Relaxed structures: Fm-3m Li2Se(111) on F-43m CuI(111)B

4 cells of Li2Se(111) on 4 of CuI(111)B, with [1-10] along [10-1]; the film is strained by +0.5% and +0.5% in the plane and −0.1% along its normal. The learned potential PET-MAD placed the film on the substrate, for up to three pairs of terminations. DFT then relaxed up to 6 Å on each side of the interface, with the rest of the substrate held and the rest of the film rigid, and the same atoms of each slab alone.

The interface (28 Cu, 28 I, 48 Li and 24 Se atoms), relaxed in r2SCAN+rVV10:
128
Lattice="8.4643 0 0 4.2321 7.3303 0 0 0 56" pbc="T T F"
I 3.913 0.257 6.843
I 5.96 3.794 6.837
I 8.103 0.19 6.879
I 10.431 3.732 6.871
Cu 6.053 6.266 7.432
Cu 8.178 2.758 7.468
Cu 10.143 6.17 7.474
Cu 6.456 3.603 9.323
Cu 8.577 7.266 9.328
Cu 10.546 3.689 9.414
Cu 4.387 7.247 9.389
I 2.175 1.228 10.397
I 6.403 1.192 10.394
I 4.257 4.837 10.396
I 8.447 4.895 10.41
Cu 2.116 1.222 12.98
Cu 6.348 1.222 12.98
Cu 4.232 4.887 12.98
Cu 8.464 4.887 12.98
I 4.232 2.443 13.844
I 8.464 2.443 13.844
I 6.348 6.109 13.844
I 10.58 6.109 13.844
Cu 4.232 2.443 16.436
Cu 8.464 2.443 16.436
Cu 6.348 6.109 16.436
Cu 10.58 6.109 16.436
I 0 0 17.3
I 4.232 0 17.3
I 2.116 3.665 17.3
I 6.348 3.665 17.3
Cu 0 0 19.891
Cu 4.232 0 19.891
Cu 2.116 3.665 19.891
Cu 6.348 3.665 19.891
I 2.116 1.222 20.755
I 6.348 1.222 20.755
I 4.232 4.887 20.755
I 8.464 4.887 20.755
Cu 2.116 1.222 23.347
Cu 6.348 1.222 23.347
Cu 4.232 4.887 23.347
Cu 8.464 4.887 23.347
I 8.462 2.441 24.146
I 4.229 2.442 24.212
I 6.345 6.106 24.206
I 10.577 6.106 24.206
Cu 8.484 2.399 26.675
Cu 4.229 2.367 26.803
Cu 6.386 6.133 26.797
Cu 10.546 6.127 26.796
I 2.123 3.661 27.666
I 6.336 3.659 27.653
I 4.228 7.305 27.665
I 8.463 7.309 27.713
Cu 8.429 2.62 29.058
Li 4.213 0.003 30.54
Li 2.192 3.725 30.583
Li 6.23 3.726 30.576
Li 4.213 7.243 30.558
Se 8.444 2.449 31.343
Se 4.212 2.448 31.368
Se 6.327 6.116 31.367
Se 10.562 6.117 31.368
Li 2.15 1.195 32.219
Li 6.271 1.197 32.22
Li 8.442 4.955 32.22
Li 4.211 4.898 32.267
Li 4.211 2.462 33.935
Li 6.318 6.112 33.935
Li 10.569 6.112 33.935
Li 8.443 2.458 34.016
Se 2.088 1.234 34.797
Se 6.333 1.234 34.798
Se 4.21 4.895 34.824
Se 8.442 4.891 34.8
Li 4.209 0.008 35.669
Li 8.441 0.008 35.669
Li 6.325 3.673 35.669
Li 10.557 3.673 35.669
Li 2.093 1.23 37.386
Li 6.325 1.23 37.386
Li 4.209 4.895 37.386
Li 8.441 4.895 37.386
Se 4.209 0.008 38.245
Se 8.441 0.008 38.245
Se 6.325 3.673 38.245
Se 10.557 3.673 38.245
Li 4.209 2.451 39.103
Li 8.441 2.451 39.103
Li 6.325 6.117 39.103
Li 10.557 6.117 39.103
Li 4.209 0.008 40.821
Li 8.441 0.008 40.821
Li 6.325 3.673 40.821
Li 10.557 3.673 40.821
Se 4.209 2.451 41.679
Se 8.441 2.451 41.679
Se 6.325 6.117 41.679
Se 10.557 6.117 41.679
Li 2.093 1.23 42.538
Li 6.325 1.23 42.538
Li 4.209 4.895 42.538
Li 8.441 4.895 42.538
Li 4.209 2.451 44.255
Li 8.441 2.451 44.255
Li 6.325 6.117 44.255
Li 10.557 6.117 44.255
Se 2.09 1.229 45.094
Se 6.323 1.229 45.094
Se 4.206 4.894 45.094
Se 8.438 4.894 45.094
Li 4.208 0.006 45.962
Li 8.441 0.006 45.962
Li 6.324 3.671 45.962
Li 10.557 3.671 45.962
Li 2.098 1.234 47.655
Li 6.33 1.234 47.655
Li 4.213 4.899 47.655
Li 8.446 4.899 47.655
Se 4.21 0.008 48.546
Se 8.443 0.008 48.546
Se 6.326 3.673 48.546
Se 10.559 3.673 48.546
Li 4.211 2.453 49.208
Li 8.443 2.453 49.208
Li 6.327 6.118 49.208
Li 10.559 6.118 49.208

The strained slab of Fm-3m Li2Se(111) alone (48 Li and 24 Se atoms), relaxed in r2SCAN+rVV10:
72
Lattice="8.4643 0 0 4.2321 7.3303 0 0 0 32" pbc="T T F"
Li 4.211 0.006 6.76
Li 8.444 0.009 6.763
Li 6.329 3.67 6.765
Li 10.558 3.671 6.766
Se 4.211 2.45 7.417
Se 8.444 2.45 7.417
Se 6.327 6.115 7.416
Se 10.56 6.116 7.417
Li 2.099 1.231 8.301
Li 6.332 1.229 8.301
Li 4.213 4.896 8.305
Li 8.446 4.896 8.3
Li 4.212 2.45 9.996
Li 8.445 2.453 9.997
Li 6.327 6.117 9.999
Li 10.559 6.119 9.999
Se 2.095 1.229 10.861
Se 6.327 1.229 10.861
Se 4.211 4.894 10.861
Se 8.443 4.894 10.861
Li 4.211 0.008 11.701
Li 8.443 0.008 11.701
Li 6.327 3.673 11.701
Li 10.559 3.673 11.701
Li 2.095 1.23 13.418
Li 6.327 1.23 13.418
Li 4.211 4.895 13.418
Li 8.443 4.895 13.418
Se 4.211 0.008 14.277
Se 8.443 0.008 14.277
Se 6.327 3.673 14.277
Se 10.559 3.673 14.277
Li 4.211 2.452 15.136
Li 8.443 2.452 15.136
Li 6.327 6.117 15.136
Li 10.559 6.117 15.136
Li 4.211 0.008 16.853
Li 8.443 0.008 16.853
Li 6.327 3.673 16.853
Li 10.559 3.673 16.853
Se 4.211 2.452 17.712
Se 8.443 2.452 17.712
Se 6.327 6.117 17.712
Se 10.559 6.117 17.712
Li 2.095 1.23 18.57
Li 6.327 1.23 18.57
Li 4.211 4.895 18.57
Li 8.443 4.895 18.57
Li 4.211 2.452 20.288
Li 8.443 2.452 20.288
Li 6.327 6.117 20.288
Li 10.559 6.117 20.288
Se 2.092 1.229 21.127
Se 6.325 1.229 21.127
Se 4.208 4.894 21.127
Se 8.441 4.894 21.127
Li 4.21 0.006 21.994
Li 8.443 0.006 21.994
Li 6.326 3.672 21.994
Li 10.559 3.672 21.994
Li 2.099 1.234 23.687
Li 6.332 1.234 23.687
Li 4.215 4.899 23.687
Li 8.448 4.899 23.687
Se 4.212 0.008 24.578
Se 8.444 0.008 24.578
Se 6.328 3.673 24.578
Se 10.561 3.673 24.578
Li 4.213 2.453 25.24
Li 8.445 2.453 25.24
Li 6.329 6.118 25.24
Li 10.561 6.118 25.24

The interface (28 Cu, 28 I, 48 Li and 24 Se atoms), relaxed in r2SCAN+rVV10:
128
Lattice="8.4643 0 0 4.2321 7.3303 0 0 0 60.48" pbc="T T F"
I 8.477 0.354 7.382
Cu 8.45 0.759 9.8
I 4.232 5.561 10.684
I 8.468 5.685 10.742
I 2.073 1.968 10.828
I 6.387 1.98 10.838
Cu 10.565 4.437 11.649
Cu 4.234 0.78 11.674
Cu 6.373 4.451 11.674
Cu 4.234 4.812 13.143
Cu 8.47 4.799 13.195
Cu 2.168 1.164 13.258
Cu 6.297 1.161 13.261
I 4.232 2.443 14.295
I 8.464 2.443 14.295
I 6.348 6.109 14.295
I 10.58 6.109 14.295
Cu 4.232 2.443 16.886
Cu 8.464 2.443 16.886
Cu 6.348 6.109 16.886
Cu 10.58 6.109 16.886
I 0 0 17.75
I 4.232 0 17.75
I 2.116 3.665 17.75
I 6.348 3.665 17.75
Cu 0 0 20.342
Cu 4.232 0 20.342
Cu 2.116 3.665 20.342
Cu 6.348 3.665 20.342
I 2.116 1.222 21.206
I 6.348 1.222 21.206
I 4.232 4.887 21.206
I 8.464 4.887 21.206
Cu 2.116 1.222 23.798
Cu 6.348 1.222 23.798
Cu 4.232 4.887 23.798
Cu 8.464 4.887 23.798
I 4.232 2.443 24.661
I 8.464 2.443 24.661
I 6.348 6.109 24.661
I 10.58 6.109 24.661
Cu 4.258 2.452 27.239
Cu 8.45 2.453 27.239
Cu 6.351 6.077 27.239
Cu 10.585 6.109 27.305
I 0.028 0.011 28.092
I 4.205 0.008 28.091
I 2.119 3.633 28.09
I 6.35 3.658 28.084
Cu 9.289 6.836 30.449
Cu 10.59 4.595 30.461
Cu 11.872 6.841 30.451
Cu 6.354 3.646 30.633
I 6.343 1.295 31.685
I 4.321 4.832 31.684
I 8.389 4.82 31.678
Li 2.095 1.166 34.591
Li 6.327 1.153 34.62
Li 4.197 4.84 34.621
Li 8.456 4.84 34.621
Se 6.325 3.61 35.249
Se 2.093 3.602 35.276
Se 4.215 7.279 35.278
Se 8.435 7.279 35.277
Li 4.205 2.385 36.164
Li 8.444 2.385 36.163
Li 6.324 6.057 36.164
Li 10.556 6.053 36.167
Li 2.092 3.606 37.86
Li 6.324 3.608 37.853
Li 4.21 7.275 37.861
Li 8.438 7.275 37.86
Se 4.208 2.387 38.735
Se 8.437 2.387 38.735
Se 6.323 6.049 38.735
Se 10.555 6.051 38.734
Li 2.089 1.163 39.589
Li 6.322 1.163 39.589
Li 4.205 4.828 39.589
Li 8.438 4.828 39.589
Li 4.205 2.385 41.306
Li 8.438 2.385 41.306
Li 6.322 6.05 41.306
Li 10.554 6.05 41.306
Se 2.089 1.163 42.165
Se 6.322 1.163 42.165
Se 4.205 4.828 42.165
Se 8.438 4.828 42.165
Li 2.089 3.607 43.024
Li 6.322 3.607 43.024
Li 4.205 7.272 43.024
Li 8.438 7.272 43.024
Li 2.089 1.163 44.741
Li 6.322 1.163 44.741
Li 4.205 4.828 44.741
Li 8.438 4.828 44.741
Se 2.089 3.607 45.6
Se 6.322 3.607 45.6
Se 4.205 7.272 45.6
Se 8.438 7.272 45.6
Li 4.205 2.385 46.458
Li 8.438 2.385 46.458
Li 6.322 6.05 46.458
Li 10.554 6.05 46.458
Li 2.089 3.607 48.176
Li 6.322 3.607 48.176
Li 4.205 7.272 48.176
Li 8.438 7.272 48.176
Se 4.203 2.384 49.015
Se 8.435 2.384 49.015
Se 6.319 6.049 49.015
Se 10.551 6.049 49.015
Li 2.089 1.161 49.882
Li 6.321 1.161 49.882
Li 4.205 4.827 49.882
Li 8.437 4.827 49.882
Li 4.21 2.389 51.575
Li 8.442 2.389 51.575
Li 6.326 6.054 51.575
Li 10.558 6.054 51.575
Se 2.091 1.163 52.466
Se 6.323 1.163 52.466
Se 4.207 4.828 52.466
Se 8.439 4.828 52.466
Li 2.091 3.608 53.128
Li 6.324 3.608 53.128
Li 4.207 7.273 53.128
Li 8.44 7.273 53.128
